Relaxed point defects in Ge2SnPbCs4 (I-4)

Each is one defect in a periodic cell, named by the atoms that it adds and removes. Nearby atoms may have rearranged, and its site needn't be the most stable one. Unless it was free, the lattice is the bulk crystal's, which may come from another functional.

One interstitial Pb atom (Cs32Ge16Pb9Sn8, charge +1, atomic moments summing to 0.4 μB), loosely relaxed in r2SCAN+rVV10:
65
Lattice="-11.7456 0 0 0 -11.7456 0 0 0 19.2329" pbc="T T T"
Cs -10.446 -7.331 0.02
Cs -1.227 -4.328 0.024
Ge -0.678 -10.634 0.865
Ge -10.988 -1.038 0.863
Sn -6.496 -7.16 1.164
Sn -5.182 -4.499 1.186
Cs -2.512 -7.449 2.195
Cs -9.175 -4.225 2.17
Cs -9.188 -9.869 2.441
Cs -2.509 -1.771 2.436
Pb -5.892 -11.648 2.632
Ge -10.983 -6.9 3.989
Ge -0.685 -4.767 3.991
Pb -6.591 -2.274 4.11
Pb -4.976 -9.433 4.232
Cs -1.15 -10.134 4.731
Cs -10.484 -1.534 4.708
Cs -7.508 -6.669 4.985
Cs -4.148 -5.036 5.047
Pb -7.234 -11.125 5.636
Pb -4.445 -0.566 5.664
Ge -1.006 -6.56 5.805
Ge -10.633 -5.095 5.78
Cs -9.983 -8.579 7.294
Cs -1.659 -3.062 7.291
Cs -7.57 -3.101 7.528
Cs -4.064 -8.574 7.596
Sn -1.231 -10.987 8.562
Sn -10.412 -0.667 8.559
Ge -6.906 -6.52 8.823
Ge -4.736 -5.131 8.836
Cs -1.421 -7.027 9.626
Cs -10.213 -4.601 9.606
Cs -7.11 -10.183 9.734
Cs -4.549 -1.468 9.743
Ge -6.529 -4.733 10.636
Sn -11 -10.41 10.668
Ge -5.144 -6.899 10.66
Sn -0.646 -1.247 10.667
Cs -3.082 -10.002 11.97
Cs -8.575 -1.65 11.967
Cs -8.575 -7.524 12.144
Cs -3.088 -4.128 12.149
Pb -0.662 -7.197 13.335
Pb -11.002 -4.469 13.322
Ge -6.524 -10.605 13.483
Ge -5.134 -1.045 13.485
Cs -4.612 -7.351 14.431
Cs -7.049 -4.303 14.413
Cs -10.157 -10.501 14.497
Cs -1.5 -1.159 14.494
Ge -4.743 -11.008 15.284
Ge -6.921 -0.641 15.282
Pb -10.336 -6.536 15.526
Pb -1.324 -5.117 15.521
Cs -1.59 -8.942 16.723
Cs -10.064 -2.717 16.721
Cs -7.486 -8.975 16.946
Cs -4.181 -2.684 16.939
Ge -10.62 -11.006 18.295
Sn -4.537 -6.509 18.288
Sn -7.119 -5.142 18.274
Ge -1.043 -0.661 18.292
Cs -4.211 -10.355 18.903
Cs -7.452 -1.31 18.898

One interstitial Pb atom (Cs32Ge16Pb9Sn8, charge -1, atomic moments summing to 0.3 μB), loosely relaxed in r2SCAN+rVV10:
65
Lattice="-11.7456 0 0 0 -11.7456 0 0 0 19.2329" pbc="T T T"
Cs -10.215 -7.326 0.138
Cs -1.133 -4.288 0.06
Pb -5.756 -8.998 0.639
Ge -0.716 -10.639 0.848
Sn -4.967 -4.08 0.914
Ge -10.93 -0.959 0.943
Sn -6.752 -6.375 1.498
Cs -2.625 -7.472 2.212
Cs -9.121 -3.868 2.417
Cs -8.972 -9.948 2.562
Cs -2.44 -1.687 2.701
Pb -4.991 -10.343 3.636
Pb -6.443 -1.316 3.656
Ge -10.999 -6.894 3.963
Ge -0.666 -4.739 3.993
Cs -1.18 -10.119 4.661
Cs -4.371 -4.695 4.763
Cs -10.459 -1.398 4.876
Cs -7.408 -7.107 5.062
Ge -1.056 -6.537 5.775
Ge -10.622 -5.14 5.79
Pb -7.119 -10.968 5.859
Pb -4.462 -0.758 5.979
Cs -4.132 -8.633 7.14
Cs -7.5 -3.127 7.14
Cs -10.068 -8.668 7.304
Cs -1.719 -3.18 7.318
Sn -1.242 -11.066 8.538
Sn -10.432 -0.777 8.645
Ge -4.82 -5.255 8.718
Ge -6.996 -6.638 8.778
Cs -10.205 -4.661 9.518
Cs -1.512 -7.156 9.55
Cs -7.125 -10.303 9.683
Cs -4.632 -1.6 9.721
Ge -5.179 -7.032 10.546
Ge -6.569 -4.848 10.565
Sn -11.047 -10.513 10.723
Sn -0.751 -1.33 10.661
Cs -3.154 -10.13 11.903
Cs -8.664 -1.744 11.981
Cs -8.639 -7.658 12.105
Cs -3.138 -4.251 12.073
Pb -11.07 -4.608 13.299
Ge -6.56 -10.717 13.45
Pb -0.745 -7.346 13.384
Ge -5.224 -1.181 13.418
Cs -7.164 -4.455 14.349
Cs -4.648 -7.496 14.373
Cs -1.536 -1.241 14.47
Cs -10.278 -10.558 14.621
Ge -4.777 -11.173 15.245
Ge -6.973 -0.753 15.253
Pb -1.386 -5.205 15.526
Pb -10.435 -6.637 15.568
Cs -4.233 -2.998 16.545
Cs -7.514 -8.975 16.732
Cs -10.005 -2.704 16.722
Cs -1.986 -8.96 17.094
Ge -0.802 -0.67 18.216
Sn -4.735 -6.437 18.278
Sn -7.181 -4.78 18.302
Ge -10.524 -10.88 18.406
Cs -4.058 -0.13 18.975
Cs -7.523 -0.946 19.131

One interstitial Sn atom (Cs32Ge16Pb8Sn9, charge +2), loosely relaxed in r2SCAN+rVV10:
65
Lattice="-11.7456 0 0 0 -11.7456 0 0 0 19.2329" pbc="T T T"
Cs -1.407 -4.554 0.107
Cs -10.385 -7.164 0.181
Ge -0.752 -10.534 0.521
Sn -11.069 -1.208 0.814
Sn -6.595 -7.156 1.11
Sn -5.138 -4.604 1.109
Cs -2.798 -7.551 2.446
Cs -8.891 -4.253 2.5
Cs -8.806 -9.871 2.799
Cs -2.91 -1.909 2.778
Pb -5.079 -10.445 3.81
Pb -6.624 -1.357 3.787
Ge -11.049 -7.007 3.933
Ge -0.666 -4.808 3.915
Cs -1.193 -10.249 4.829
Cs -10.49 -1.59 4.91
Cs -4.333 -4.749 5.038
Cs -7.378 -7.057 5.054
Ge -1.086 -6.582 5.735
Ge -10.654 -5.232 5.746
Pb -7.193 -11.06 6.031
Pb -4.52 -0.768 6.024
Cs -7.528 -3.158 7.249
Cs -4.186 -8.66 7.252
Cs -10.06 -8.627 7.365
Cs -1.664 -3.172 7.362
Sn -1.283 -11.071 8.57
Sn -10.436 -0.731 8.594
Ge -6.948 -6.595 8.748
Ge -4.77 -5.215 8.743
Cs -1.508 -7.135 9.514
Cs -10.213 -4.662 9.531
Cs -7.109 -10.246 9.79
Cs -4.63 -1.548 9.792
Ge -6.552 -4.811 10.546
Ge -5.166 -6.99 10.55
Sn -11.048 -10.472 10.67
Sn -0.692 -1.322 10.668
Cs -3.13 -10.105 11.925
Cs -8.605 -1.676 11.936
Cs -8.612 -7.563 12.064
Cs -3.104 -4.221 12.052
Pb -0.719 -7.227 13.283
Pb -10.992 -4.556 13.294
Ge -6.527 -10.659 13.565
Ge -5.192 -1.111 13.572
Cs -10.158 -10.498 14.348
Cs -4.677 -7.413 14.266
Cs -7.04 -4.368 14.254
Cs -1.558 -1.268 14.349
Ge -4.749 -11.093 15.383
Ge -6.973 -0.67 15.382
Pb -10.421 -6.682 15.519
Pb -1.32 -5.11 15.497
Cs -1.866 -8.807 16.622
Cs -9.847 -3.006 16.63
Cs -7.464 -8.87 16.791
Cs -4.281 -2.895 16.773
Ge -11.688 -0.05 17.451
Sn -4.609 -6.614 18.24
Sn -7.136 -5.143 18.251
Ge -1.774 -0.928 18.787
Ge -10.066 -10.658 18.873
Cs -4.573 -10.345 19.199
Cs -7.193 -1.38 19.16

One interstitial Sn atom (Cs32Ge16Pb8Sn9, charge -2), loosely relaxed in r2SCAN+rVV10:
65
Lattice="-11.7456 0 0 0 -11.7456 0 0 0 19.2329" pbc="T T T"
Cs -10.246 -7.324 0.129
Cs -1.174 -4.31 0.073
Sn -5.748 -8.898 0.595
Ge -0.711 -10.638 0.848
Sn -4.987 -4.124 0.938
Ge -10.929 -0.96 0.942
Sn -6.809 -6.417 1.489
Cs -2.696 -7.458 2.228
Cs -9.106 -3.869 2.424
Cs -8.893 -9.912 2.506
Cs -2.465 -1.688 2.698
Pb -4.973 -10.338 3.552
Pb -6.422 -1.304 3.669
Ge -11.006 -6.9 3.966
Ge -0.667 -4.744 3.99
Cs -1.196 -10.122 4.633
Cs -4.375 -4.664 4.788
Cs -10.425 -1.371 4.863
Cs -7.397 -7.091 5.057
Pb -7.062 -10.923 5.833
Ge -1.055 -6.53 5.785
Ge -10.616 -5.136 5.785
Pb -4.462 -0.801 6.038
Cs -4.108 -8.655 7.106
Cs -7.481 -3.105 7.153
Cs -10.066 -8.68 7.286
Cs -1.722 -3.149 7.308
Sn -1.236 -11.063 8.546
Sn -10.428 -0.779 8.648
Ge -4.82 -5.272 8.727
Ge -6.998 -6.648 8.79
Cs -10.202 -4.666 9.511
Cs -1.51 -7.159 9.551
Cs -7.118 -10.317 9.657
Cs -4.623 -1.624 9.746
Ge -5.176 -7.053 10.55
Ge -6.557 -4.863 10.585
Sn -11.028 -10.511 10.728
Sn -0.74 -1.324 10.673
Cs -3.145 -10.136 11.902
Cs -8.646 -1.77 11.98
Cs -8.639 -7.666 12.11
Cs -3.126 -4.264 12.085
Pb -11.062 -4.62 13.296
Ge -6.541 -10.737 13.424
Pb -0.755 -7.355 13.391
Ge -5.206 -1.205 13.42
Cs -4.65 -7.519 14.365
Cs -7.151 -4.475 14.414
Cs -1.527 -1.249 14.487
Cs -10.265 -10.557 14.617
Ge -4.776 -11.184 15.242
Ge -6.972 -0.761 15.236
Pb -1.407 -5.206 15.526
Pb -10.453 -6.638 15.579
Cs -4.239 -2.994 16.607
Cs -7.526 -8.953 16.701
Cs -10.008 -2.707 16.731
Cs -2.027 -8.955 17.112
Sn -4.771 -6.445 18.213
Ge -0.835 -0.686 18.239
Sn -7.202 -4.732 18.311
Ge -10.546 -10.899 18.381
Cs -4.089 -0.052 19.016
Cs -7.52 -0.924 19.138

One interstitial Sn atom (Cs32Ge16Pb8Sn9, charge +1, atomic moments summing to 0.4 μB), loosely relaxed in r2SCAN+rVV10:
65
Lattice="-11.7456 0 0 0 -11.7456 0 0 0 19.2329" pbc="T T T"
Cs -1.378 -4.507 0.102
Cs -10.414 -7.216 0.171
Ge -0.705 -10.556 0.602
Sn -11.071 -1.157 0.913
Sn -6.598 -7.16 1.116
Sn -5.141 -4.603 1.114
Cs -2.777 -7.551 2.417
Cs -8.915 -4.241 2.474
Cs -8.912 -9.933 2.767
Cs -2.841 -1.853 2.755
Pb -5.108 -10.418 3.811
Pb -6.611 -1.353 3.791
Ge -0.67 -4.809 3.934
Ge -11.047 -7.001 3.953
Cs -1.204 -10.248 4.795
Cs -10.484 -1.587 4.917
Cs -7.376 -7.075 5.019
Cs -4.335 -4.73 5.004
Ge -1.09 -6.585 5.749
Ge -10.656 -5.226 5.763
Pb -7.196 -11.041 6.028
Pb -4.518 -0.759 6.02
Cs -4.175 -8.658 7.244
Cs -7.524 -3.153 7.241
Cs -10.056 -8.635 7.356
Cs -1.671 -3.169 7.358
Sn -1.268 -11.068 8.566
Sn -10.431 -0.741 8.609
Ge -6.948 -6.593 8.748
Ge -4.767 -5.215 8.742
Cs -1.505 -7.141 9.521
Cs -10.209 -4.656 9.532
Cs -7.104 -10.246 9.795
Cs -4.624 -1.543 9.79
Ge -6.55 -4.808 10.546
Ge -5.167 -6.989 10.553
Sn -11.036 -10.474 10.676
Sn -0.701 -1.312 10.677
Cs -3.115 -10.109 11.944
Cs -8.611 -1.677 11.954
Cs -8.616 -7.569 12.069
Cs -3.107 -4.218 12.067
Pb -0.726 -7.236 13.287
Pb -11 -4.557 13.291
Ge -6.539 -10.666 13.547
Ge -5.187 -1.111 13.551
Cs -4.678 -7.422 14.291
Cs -7.039 -4.367 14.275
Cs -10.156 -10.487 14.382
Cs -1.572 -1.299 14.377
Ge -4.766 -11.096 15.366
Ge -6.978 -0.685 15.354
Pb -10.416 -6.671 15.51
Pb -1.327 -5.125 15.495
Cs -1.86 -8.828 16.657
Cs -9.862 -2.983 16.663
Cs -7.458 -8.88 16.796
Cs -4.278 -2.875 16.795
Ge -11.714 -0.05 17.361
Sn -4.604 -6.611 18.248
Sn -7.139 -5.152 18.251
Ge -10.055 -10.692 18.764
Ge -1.746 -0.936 18.762
Cs -4.532 -10.379 19.2
Cs -7.22 -1.352 19.157

One interstitial Sn atom (Cs32Ge16Pb8Sn9, charge -1, atomic moments summing to 0.4 μB), relaxed in r2SCAN+rVV10:
65
Lattice="-11.7456 0 0 0 -11.7456 0 0 0 19.2329" pbc="T T T"
Cs -10.245 -7.335 0.125
Cs -1.152 -4.302 0.071
Sn -5.782 -8.938 0.632
Ge -0.715 -10.645 0.849
Sn -4.99 -4.105 0.94
Ge -10.928 -0.964 0.941
Sn -6.789 -6.406 1.51
Cs -2.636 -7.475 2.227
Cs -9.122 -3.873 2.416
Cs -8.962 -9.935 2.533
Cs -2.438 -1.697 2.699
Pb -4.998 -10.331 3.576
Pb -6.433 -1.314 3.645
Ge -11.004 -6.895 3.961
Ge -0.671 -4.742 3.99
Cs -1.179 -10.122 4.652
Cs -4.366 -4.691 4.787
Cs -10.446 -1.387 4.868
Cs -7.416 -7.089 5.077
Pb -7.109 -10.943 5.823
Ge -1.056 -6.535 5.777
Ge -10.623 -5.137 5.785
Pb -4.462 -0.742 5.971
Cs -4.126 -8.625 7.123
Cs -7.491 -3.112 7.14
Cs -10.069 -8.666 7.298
Cs -1.708 -3.165 7.313
Sn -1.236 -11.059 8.542
Sn -10.428 -0.772 8.641
Ge -4.814 -5.248 8.72
Ge -6.991 -6.63 8.776
Cs -10.199 -4.658 9.514
Cs -1.509 -7.151 9.552
Cs -7.113 -10.301 9.662
Cs -4.616 -1.594 9.725
Ge -5.174 -7.029 10.543
Ge -6.562 -4.844 10.569
Sn -11.034 -10.505 10.718
Sn -0.738 -1.322 10.666
Cs -3.147 -10.132 11.908
Cs -8.653 -1.747 11.977
Cs -8.631 -7.659 12.104
Cs -3.132 -4.251 12.078
Pb -11.071 -4.613 13.299
Ge -6.549 -10.729 13.447
Pb -0.747 -7.351 13.386
Ge -5.208 -1.192 13.428
Cs -4.653 -7.499 14.373
Cs -7.161 -4.455 14.36
Cs -1.533 -1.247 14.483
Cs -10.277 -10.566 14.607
Ge -6.971 -0.763 15.25
Ge -4.776 -11.18 15.254
Pb -1.386 -5.211 15.529
Pb -10.435 -6.643 15.564
Cs -4.229 -2.99 16.592
Cs -7.522 -8.996 16.728
Cs -10.009 -2.711 16.731
Cs -2.001 -8.975 17.096
Ge -0.822 -0.686 18.23
Sn -4.745 -6.472 18.298
Sn -7.188 -4.801 18.311
Ge -10.542 -10.895 18.389
Cs -4.073 -0.094 19.023
Cs -7.522 -0.937 19.121

One interstitial Ge atom (Cs32Ge17Pb8Sn8, charge +2), loosely relaxed in r2SCAN+rVV10:
65
Lattice="-11.7456 0 0 0 -11.7456 0 0 0 19.2329" pbc="T T T"
Cs -10.417 -7.209 0.132
Cs -1.397 -4.518 0.167
Ge -0.665 -10.542 0.579
Ge -11.068 -1.111 0.566
Sn -6.642 -7.14 1.101
Sn -5.184 -4.588 1.127
Cs -8.993 -4.219 2.446
Cs -2.863 -7.544 2.453
Cs -8.884 -9.889 2.707
Cs -2.978 -1.926 2.89
Pb -5.162 -10.435 3.797
Pb -6.711 -1.347 3.813
Ge -11.116 -6.987 3.918
Ge -0.738 -4.79 3.918
Cs -1.274 -10.215 4.848
Cs -10.574 -1.557 4.854
Cs -7.468 -7.055 5.023
Cs -4.424 -4.763 5.072
Ge -1.144 -6.562 5.734
Ge -10.712 -5.212 5.733
Pb -7.303 -11.001 5.999
Pb -4.639 -0.724 6.067
Cs -4.26 -8.642 7.244
Cs -7.599 -3.135 7.259
Cs -1.737 -3.15 7.347
Cs -10.131 -8.603 7.376
Sn -1.34 -11.048 8.576
Sn -10.495 -0.712 8.573
Ge -7.008 -6.575 8.743
Ge -4.828 -5.198 8.756
Cs -1.568 -7.129 9.525
Cs -10.277 -4.653 9.524
Cs -7.166 -10.243 9.773
Cs -4.685 -1.545 9.813
Ge -5.233 -6.984 10.551
Ge -6.614 -4.802 10.554
Sn -0.75 -1.332 10.634
Sn -11.106 -10.484 10.688
Cs -3.188 -10.085 11.922
Cs -8.653 -1.663 11.934
Cs -8.664 -7.564 12.059
Cs -3.155 -4.233 12.064
Pb -0.757 -7.209 13.299
Pb -11.027 -4.54 13.292
Ge -6.582 -10.655 13.571
Ge -5.237 -1.101 13.59
Cs -4.721 -7.386 14.264
Cs -7.077 -4.34 14.277
Cs -1.61 -1.265 14.266
Cs -10.211 -10.492 14.388
Ge -4.787 -11.063 15.374
Ge -7.007 -0.649 15.411
Pb -10.438 -6.651 15.515
Pb -1.338 -5.078 15.514
Cs -1.908 -8.736 16.649
Cs -9.894 -2.942 16.642
Cs -7.476 -8.838 16.775
Cs -4.257 -2.82 16.833
Ge -0.193 -0.035 17.424
Sn -4.642 -6.575 18.247
Sn -7.171 -5.113 18.248
Ge -10.107 -10.769 18.702
Ge -1.753 -0.967 19.045
Cs -4.556 -10.34 19.169
Cs -7.24 -1.362 19.209

One interstitial Ge atom (Cs32Ge17Pb8Sn8, charge -2), relaxed in r2SCAN+rVV10:
65
Lattice="-11.7456 0 0 0 -11.7456 0 0 0 19.2329" pbc="T T T"
Cs -10.49 -7.407 0.14
Cs -1.243 -4.342 0.123
Sn -6.705 -7.459 0.817
Sn -5.034 -4.31 0.833
Ge -0.706 -10.664 0.859
Ge -11.03 -1.082 0.856
Cs -2.737 -7.464 2.269
Cs -9.005 -4.263 2.282
Cs -9.007 -10.066 2.517
Cs -2.724 -1.68 2.509
Ge -5.887 -5.893 2.839
Pb -5.207 -10.334 3.69
Pb -6.519 -1.417 3.691
Ge -11.048 -6.959 3.996
Ge -0.682 -4.782 3.99
Cs -1.256 -10.188 4.661
Cs -10.49 -1.545 4.669
Cs -4.215 -4.474 5.237
Cs -7.529 -7.268 5.274
Ge -1.102 -6.548 5.787
Ge -10.638 -5.19 5.79
Pb -7.239 -11.066 5.909
Pb -4.497 -0.676 5.919
Cs -4.22 -8.513 7.036
Cs -7.528 -3.22 7.039
Cs -10.157 -8.676 7.322
Cs -1.583 -3.075 7.326
Sn -1.284 -11.022 8.595
Sn -10.453 -0.728 8.596
Ge -4.796 -5.192 8.834
Ge -6.975 -6.556 8.851
Cs -1.549 -7.126 9.521
Cs -10.195 -4.635 9.535
Cs -7.104 -10.22 9.686
Cs -4.637 -1.531 9.695
Ge -5.175 -6.983 10.626
Sn -11.016 -10.469 10.7
Ge -6.552 -4.788 10.658
Sn -0.721 -1.283 10.7
Cs -3.135 -10.062 11.935
Cs -8.6 -1.691 11.931
Cs -8.62 -7.581 12.128
Cs -3.114 -4.167 12.111
Pb -0.724 -7.227 13.311
Pb -11.024 -4.505 13.327
Ge -6.561 -10.654 13.476
Ge -5.179 -1.095 13.486
Cs -4.663 -7.402 14.352
Cs -7.082 -4.332 14.356
Cs -10.211 -10.538 14.534
Cs -1.537 -1.211 14.531
Ge -4.785 -11.058 15.288
Ge -6.964 -0.683 15.287
Pb -10.394 -6.583 15.543
Pb -1.371 -5.162 15.529
Cs -1.712 -8.987 16.789
Cs -7.541 -8.948 16.803
Cs -10.028 -2.757 16.788
Cs -4.208 -2.792 16.817
Sn -4.579 -6.576 18.12
Sn -7.167 -5.172 18.125
Ge -10.653 -11.037 18.294
Ge -1.085 -0.706 18.296
Cs -4.362 -10.539 19.127
Cs -7.372 -1.208 19.126

One interstitial Ge atom (Cs32Ge17Pb8Sn8, charge -4), relaxed in r2SCAN+rVV10:
65
Lattice="-11.7456 0 0 0 -11.7456 0 0 0 19.2329" pbc="T T T"
Cs -4.262 -10.327 0.016
Cs -10.108 -7.264 0.183
Ge -0.573 -10.576 0.906
Ge -10.972 -1.029 0.871
Sn -5.181 -4.493 0.952
Sn -6.252 -7.23 1.487
Cs -2.114 -7.224 1.684
Cs -8.988 -4.212 2.281
Cs -2.709 -1.761 2.477
Cs -8.869 -9.97 2.609
Pb -5.189 -10.901 3.544
Ge -4.752 -8.212 3.528
Ge -0.623 -4.731 3.948
Ge -10.96 -6.895 3.998
Pb -6.87 -1.718 3.971
Cs -1.503 -9.972 4.505
Cs -4.308 -4.883 4.705
Cs -10.698 -1.415 4.773
Cs -7.532 -6.983 5.267
Ge -1.043 -6.508 5.74
Ge -10.607 -5.091 5.776
Pb -7.34 -11.211 6.035
Pb -4.598 -0.934 5.986
Cs -4.317 -8.724 7.046
Cs -10.146 -8.767 7.283
Cs -1.769 -3.184 7.256
Cs -7.653 -3.192 7.373
Sn -1.315 -11.098 8.52
Sn -10.463 -0.798 8.64
Ge -4.838 -5.266 8.767
Ge -7.031 -6.625 8.876
Cs -1.609 -7.222 9.451
Cs -10.294 -4.694 9.55
Cs -7.149 -10.243 9.747
Cs -4.688 -1.577 9.758
Ge -5.198 -7.018 10.627
Ge -6.56 -4.821 10.624
Sn -0.862 -1.387 10.635
Sn -11.134 -10.539 10.726
Cs -3.167 -10.052 11.918
Cs -8.676 -1.663 11.982
Cs -8.652 -7.609 12.134
Cs -3.129 -4.198 12.087
Pb -0.71 -7.207 13.295
Pb -11.012 -4.458 13.34
Ge -6.584 -10.555 13.529
Ge -5.22 -1.02 13.51
Cs -7.137 -4.309 14.294
Cs -4.639 -7.358 14.412
Cs -1.557 -1.16 14.438
Cs -10.225 -10.509 14.607
Ge -4.777 -10.981 15.31
Ge -6.975 -0.601 15.34
Pb -1.369 -5.111 15.497
Pb -10.374 -6.527 15.569
Cs -1.645 -8.864 16.843
Cs -9.92 -2.684 16.779
Cs -4.185 -2.713 16.824
Cs -7.506 -8.911 17
Sn -7.112 -4.844 17.944
Sn -4.707 -6.56 18.175
Ge -0.977 -0.559 18.274
Ge -10.509 -10.952 18.356
Cs -1.216 -4.116 19.164
Cs -7.25 -1.199 19.223

One interstitial Ge atom (Cs32Ge17Pb8Sn8, charge +1, atomic moments summing to 0.4 μB), loosely relaxed in r2SCAN+rVV10:
65
Lattice="-11.7456 0 0 0 -11.7456 0 0 0 19.2329" pbc="T T T"
Cs -10.445 -7.272 0.123
Cs -1.366 -4.481 0.155
Ge -0.665 -10.593 0.675
Ge -11.118 -1.059 0.736
Sn -6.645 -7.149 1.111
Sn -5.183 -4.589 1.135
Cs -2.835 -7.549 2.412
Cs -9.019 -4.209 2.419
Cs -8.99 -9.963 2.702
Cs -2.856 -1.847 2.83
Pb -5.182 -10.423 3.786
Pb -6.671 -1.368 3.807
Ge -11.112 -6.985 3.937
Ge -0.742 -4.796 3.938
Cs -1.276 -10.216 4.81
Cs -10.563 -1.553 4.841
Cs -7.46 -7.075 4.987
Cs -4.419 -4.735 5.029
Ge -1.146 -6.571 5.748
Ge -10.712 -5.208 5.748
Pb -7.289 -11.014 5.996
Pb -4.609 -0.727 6.045
Cs -4.251 -8.637 7.231
Cs -7.599 -3.134 7.246
Cs -1.737 -3.148 7.343
Cs -10.118 -8.611 7.362
Sn -1.33 -11.037 8.57
Sn -10.497 -0.716 8.581
Ge -7.008 -6.573 8.739
Ge -4.828 -5.195 8.752
Cs -1.568 -7.128 9.523
Cs -10.274 -4.643 9.533
Cs -7.163 -10.238 9.777
Cs -4.684 -1.536 9.807
Ge -5.231 -6.981 10.549
Ge -6.615 -4.799 10.552
Sn -0.763 -1.315 10.641
Sn -11.098 -10.48 10.692
Cs -3.17 -10.087 11.944
Cs -8.665 -1.656 11.957
Cs -8.667 -7.568 12.074
Cs -3.158 -4.22 12.073
Pb -0.761 -7.204 13.298
Pb -11.032 -4.525 13.3
Ge -6.59 -10.652 13.55
Ge -5.235 -1.096 13.561
Cs -4.725 -7.395 14.285
Cs -7.084 -4.335 14.302
Cs -1.619 -1.282 14.318
Cs -10.21 -10.473 14.433
Ge -4.796 -11.065 15.351
Ge -7.007 -0.657 15.379
Pb -10.436 -6.632 15.51
Pb -1.351 -5.087 15.512
Cs -1.903 -8.759 16.678
Cs -9.922 -2.912 16.695
Cs -7.487 -8.866 16.806
Cs -4.28 -2.823 16.837
Ge -0.161 -0.013 17.356
Sn -4.645 -6.578 18.252
Sn -7.18 -5.12 18.261
Ge -10.103 -10.791 18.679
Ge -1.746 -0.986 18.905
Cs -4.523 -10.379 19.17
Cs -7.277 -1.33 19.208

One interstitial Ge atom (Cs32Ge17Pb8Sn8, charge -1, atomic moments summing to 0.4 μB), relaxed in r2SCAN+rVV10:
65
Lattice="-11.7456 0 0 0 -11.7456 0 0 0 19.2329" pbc="T T T"
Cs -10.514 -7.42 0.135
Cs -1.222 -4.326 0.121
Sn -6.731 -7.528 0.784
Sn -5.006 -4.235 0.796
Ge -0.705 -10.66 0.863
Ge -11.036 -1.081 0.867
Cs -2.732 -7.495 2.311
Cs -9.007 -4.241 2.317
Cs -9.045 -10.089 2.521
Cs -2.687 -1.66 2.518
Ge -5.877 -5.886 2.701
Pb -5.218 -10.348 3.7
Pb -6.513 -1.398 3.697
Ge -11.048 -6.96 3.98
Ge -0.685 -4.782 3.974
Cs -1.241 -10.204 4.689
Cs -10.5 -1.536 4.698
Cs -7.538 -7.255 5.235
Cs -4.207 -4.49 5.223
Ge -1.095 -6.55 5.777
Ge -10.645 -5.189 5.779
Pb -7.244 -11.082 5.918
Pb -4.49 -0.662 5.926
Cs -4.205 -8.537 7.077
Cs -7.539 -3.201 7.084
Cs -10.162 -8.669 7.341
Cs -1.586 -3.081 7.34
Sn -1.285 -11.023 8.591
Sn -10.458 -0.727 8.596
Ge -6.963 -6.565 8.829
Ge -4.792 -5.187 8.821
Cs -1.544 -7.112 9.536
Cs -10.201 -4.64 9.548
Cs -7.111 -10.223 9.702
Cs -4.631 -1.527 9.706
Ge -5.174 -6.971 10.62
Ge -6.567 -4.788 10.63
Sn -11.025 -10.464 10.696
Sn -0.718 -1.283 10.696
Cs -3.137 -10.063 11.941
Cs -8.604 -1.685 11.939
Cs -8.618 -7.587 12.126
Cs -3.12 -4.165 12.116
Pb -0.711 -7.231 13.321
Pb -11.027 -4.509 13.331
Ge -6.561 -10.658 13.477
Ge -5.177 -1.094 13.488
Cs -4.653 -7.405 14.349
Cs -7.096 -4.337 14.353
Cs -10.216 -10.548 14.524
Cs -1.533 -1.202 14.522
Ge -4.784 -11.057 15.29
Ge -6.962 -0.686 15.29
Pb -10.396 -6.589 15.543
Pb -1.361 -5.155 15.532
Cs -7.55 -8.977 16.776
Cs -1.708 -8.991 16.788
Cs -10.035 -2.754 16.793
Cs -4.197 -2.765 16.785
Sn -4.588 -6.567 18.156
Sn -7.152 -5.182 18.162
Ge -10.655 -11.041 18.3
Ge -1.085 -0.703 18.302
Cs -4.344 -10.567 19.121
Cs -7.392 -1.177 19.117

One interstitial Ge atom (Cs32Ge17Pb8Sn8, charge -3, atomic moments summing to 0.3 μB), relaxed in r2SCAN+rVV10:
65
Lattice="-11.7456 0 0 0 -11.7456 0 0 0 19.2329" pbc="T T T"
Cs -4.265 -10.329 0.014
Cs -10.122 -7.262 0.186
Ge -0.569 -10.58 0.907
Ge -10.967 -1.029 0.868
Sn -5.191 -4.51 0.961
Sn -6.251 -7.242 1.476
Cs -2.108 -7.23 1.674
Cs -8.992 -4.221 2.285
Cs -2.689 -1.759 2.482
Cs -8.872 -9.972 2.603
Ge -4.734 -8.223 3.518
Pb -5.215 -10.9 3.558
Ge -10.953 -6.892 4.005
Ge -0.625 -4.735 3.951
Pb -6.873 -1.711 3.978
Cs -1.507 -9.956 4.505
Cs -4.306 -4.894 4.714
Cs -10.709 -1.413 4.768
Cs -7.523 -6.997 5.26
Ge -1.039 -6.508 5.746
Ge -10.606 -5.084 5.78
Pb -7.328 -11.217 6.044
Pb -4.595 -0.924 5.986
Cs -4.314 -8.725 7.044
Cs -10.157 -8.745 7.28
Cs -1.77 -3.198 7.265
Cs -7.646 -3.217 7.354
Sn -1.31 -11.095 8.518
Sn -10.478 -0.801 8.635
Ge -4.841 -5.272 8.76
Ge -7.021 -6.635 8.879
Cs -1.617 -7.214 9.446
Cs -10.299 -4.7 9.551
Cs -7.158 -10.246 9.753
Cs -4.695 -1.583 9.753
Ge -5.192 -7.012 10.631
Ge -6.563 -4.821 10.618
Sn -11.12 -10.529 10.712
Sn -0.847 -1.354 10.653
Cs -3.168 -10.044 11.926
Cs -8.669 -1.657 11.981
Cs -8.648 -7.598 12.135
Cs -3.134 -4.203 12.085
Pb -0.714 -7.205 13.29
Pb -11.01 -4.48 13.329
Ge -6.583 -10.558 13.524
Ge -5.22 -1.019 13.51
Cs -7.123 -4.294 14.29
Cs -4.653 -7.348 14.413
Cs -1.546 -1.159 14.465
Cs -10.22 -10.49 14.601
Ge -4.789 -10.986 15.316
Ge -6.979 -0.605 15.333
Pb -1.373 -5.112 15.491
Pb -10.391 -6.536 15.566
Cs -1.651 -8.876 16.841
Cs -9.929 -2.675 16.772
Cs -4.186 -2.697 16.85
Cs -7.501 -8.908 17.007
Sn -7.114 -4.842 17.946
Sn -4.705 -6.547 18.17
Ge -0.972 -0.554 18.271
Ge -10.51 -10.951 18.353
Cs -1.191 -4.126 19.159
Cs -7.259 -1.206 19.222
